Relaxed structures from a DFT study of RuF4 adsorbed on Al-terminated RuAl(100)

They can include metastable forms and reference structures, such as a clean host or a free molecule. Learned potentials proposed many of the starting structures, and made any amorphous part.

A slab (Al48F4Ru37), relaxed in rev-vdW-DF2 with the first 48 atoms held:
89
Lattice="10.7907 0 0 -4.1503 9.9606 0 0 0 25" pbc="T T F"
Al 0 0 6
Al 4.15 0.83 6
Al 8.3 1.66 6
Al 1.66 2.49 6
Al 5.81 3.32 6
Al -0.83 4.15 6
Al 3.32 4.98 6
Al 7.471 5.81 6
Al 0.83 6.64 6
Al 4.98 7.471 6
Al -1.66 8.3 6
Al 2.49 9.131 6
Ru 2.075 0.415 7.496
Ru 6.225 1.245 7.496
Ru -0.415 2.075 7.496
Ru 3.735 2.905 7.496
Ru 7.886 3.735 7.496
Ru 1.245 4.565 7.496
Ru 5.395 5.395 7.496
Ru -1.245 6.225 7.496
Ru 2.905 7.056 7.496
Ru 7.055 7.886 7.496
Ru 0.415 8.716 7.496
Ru 4.565 9.546 7.496
Al 0 0 8.993
Al 4.15 0.83 8.993
Al 8.3 1.66 8.993
Al 1.66 2.49 8.993
Al 5.81 3.32 8.993
Al -0.83 4.15 8.993
Al 3.32 4.98 8.993
Al 7.471 5.81 8.993
Al 0.83 6.64 8.993
Al 4.98 7.471 8.993
Al -1.66 8.3 8.993
Al 2.49 9.131 8.993
Ru 2.075 0.415 10.489
Ru 6.225 1.245 10.489
Ru -0.415 2.075 10.489
Ru 3.735 2.905 10.489
Ru 7.886 3.735 10.489
Ru 1.245 4.565 10.489
Ru 5.395 5.395 10.489
Ru -1.245 6.225 10.489
Ru 2.905 7.056 10.489
Ru 7.055 7.886 10.489
Ru 0.415 8.716 10.489
Ru 4.565 9.546 10.489
Al 4.145 0.825 11.965
Al 8.302 1.662 11.97
Al 1.657 2.483 11.965
Al 5.813 3.327 11.965
Al -0.832 4.148 11.97
Al 3.325 4.986 11.965
Al 7.469 5.832 11.996
Al 0.831 6.643 11.97
Al 5.001 7.477 11.996
Al -1.681 8.294 11.996
Al 2.489 9.128 11.97
Al 6.642 9.939 11.996
Ru 2.062 0.396 13.528
Ru 6.219 1.249 13.513
Ru -0.412 2.065 13.52
Ru 3.735 2.905 13.499
Ru 7.883 3.745 13.519
Ru 1.252 4.561 13.513
Ru 5.408 5.414 13.528
Ru -1.254 6.231 13.533
Ru 2.915 7.057 13.519
Ru 0.405 8.714 13.519
Ru 4.574 9.539 13.533
Ru 7.055 7.885 13.599
Al 4.133 0.83 14.778
Al 8.299 1.661 14.778
Al 1.667 2.474 14.778
Al 5.803 3.336 14.778
Al -0.829 4.149 14.778
Al 3.337 4.98 14.778
Al 0.831 6.64 14.778
Al 2.489 9.131 14.778
Al -0.009 0.031 14.945
Al 7.479 5.779 14.945
Al 4.949 7.467 14.945
Al -1.628 8.304 14.945
Ru 7.056 7.885 16.63
F 7.47 5.82 16.733
F 4.99 7.473 16.732
F -1.669 8.297 16.733
F 6.642 9.95 16.732

A slab (Al48F4Ru37), relaxed in rev-vdW-DF2 with the first 48 atoms held:
89
Lattice="10.7907 0 0 -4.1503 9.9606 0 0 0 25" pbc="T T F"
Al 0 0 6
Al 4.15 0.83 6
Al 8.3 1.66 6
Al 1.66 2.49 6
Al 5.81 3.32 6
Al -0.83 4.15 6
Al 3.32 4.98 6
Al 7.471 5.81 6
Al 0.83 6.64 6
Al 4.98 7.471 6
Al -1.66 8.3 6
Al 2.49 9.131 6
Ru 2.075 0.415 7.496
Ru 6.225 1.245 7.496
Ru -0.415 2.075 7.496
Ru 3.735 2.905 7.496
Ru 7.886 3.735 7.496
Ru 1.245 4.565 7.496
Ru 5.395 5.395 7.496
Ru -1.245 6.225 7.496
Ru 2.905 7.056 7.496
Ru 7.055 7.886 7.496
Ru 0.415 8.716 7.496
Ru 4.565 9.546 7.496
Al 0 0 8.993
Al 4.15 0.83 8.993
Al 8.3 1.66 8.993
Al 1.66 2.49 8.993
Al 5.81 3.32 8.993
Al -0.83 4.15 8.993
Al 3.32 4.98 8.993
Al 7.471 5.81 8.993
Al 0.83 6.64 8.993
Al 4.98 7.471 8.993
Al -1.66 8.3 8.993
Al 2.49 9.131 8.993
Ru 2.075 0.415 10.489
Ru 6.225 1.245 10.489
Ru -0.415 2.075 10.489
Ru 3.735 2.905 10.489
Ru 7.886 3.735 10.489
Ru 1.245 4.565 10.489
Ru 5.395 5.395 10.489
Ru -1.245 6.225 10.489
Ru 2.905 7.056 10.489
Ru 7.055 7.886 10.489
Ru 0.415 8.716 10.489
Ru 4.565 9.546 10.489
Al 4.152 0.809 11.995
Al 8.295 1.655 11.965
Al 1.662 2.492 11.97
Al 5.807 3.313 11.965
Al -0.827 4.157 11.965
Al 3.318 4.978 11.97
Al 7.476 5.816 11.965
Al 0.828 6.662 11.995
Al 4.982 7.473 11.97
Al -1.64 8.307 11.995
Al 2.47 9.124 11.995
Al 6.639 9.958 11.97
Ru 2.084 0.409 13.532
Ru 6.213 1.226 13.529
Ru -0.421 2.079 13.513
Ru 3.738 2.895 13.52
Ru 7.886 3.735 13.498
Ru 1.243 4.575 13.519
Ru 5.402 5.391 13.513
Ru -1.232 6.245 13.528
Ru 2.896 7.062 13.532
Ru 7.066 7.887 13.52
Ru 4.555 9.544 13.519
Ru 0.415 8.716 13.599
Al -0.001 0.001 14.777
Al 8.283 1.661 14.778
Al 1.659 2.491 14.777
Al 5.817 3.305 14.778
Al -0.837 4.166 14.778
Al 3.321 4.98 14.778
Al 7.488 5.81 14.778
Al 4.981 7.47 14.778
Al 4.141 0.861 14.944
Al 0.839 6.609 14.944
Al -1.692 8.297 14.944
Al 2.522 9.135 14.944
Ru 0.414 8.716 16.629
F 4.15 0.82 16.732
F 0.827 6.652 16.732
F -1.651 8.305 16.732
F 2.478 9.13 16.732
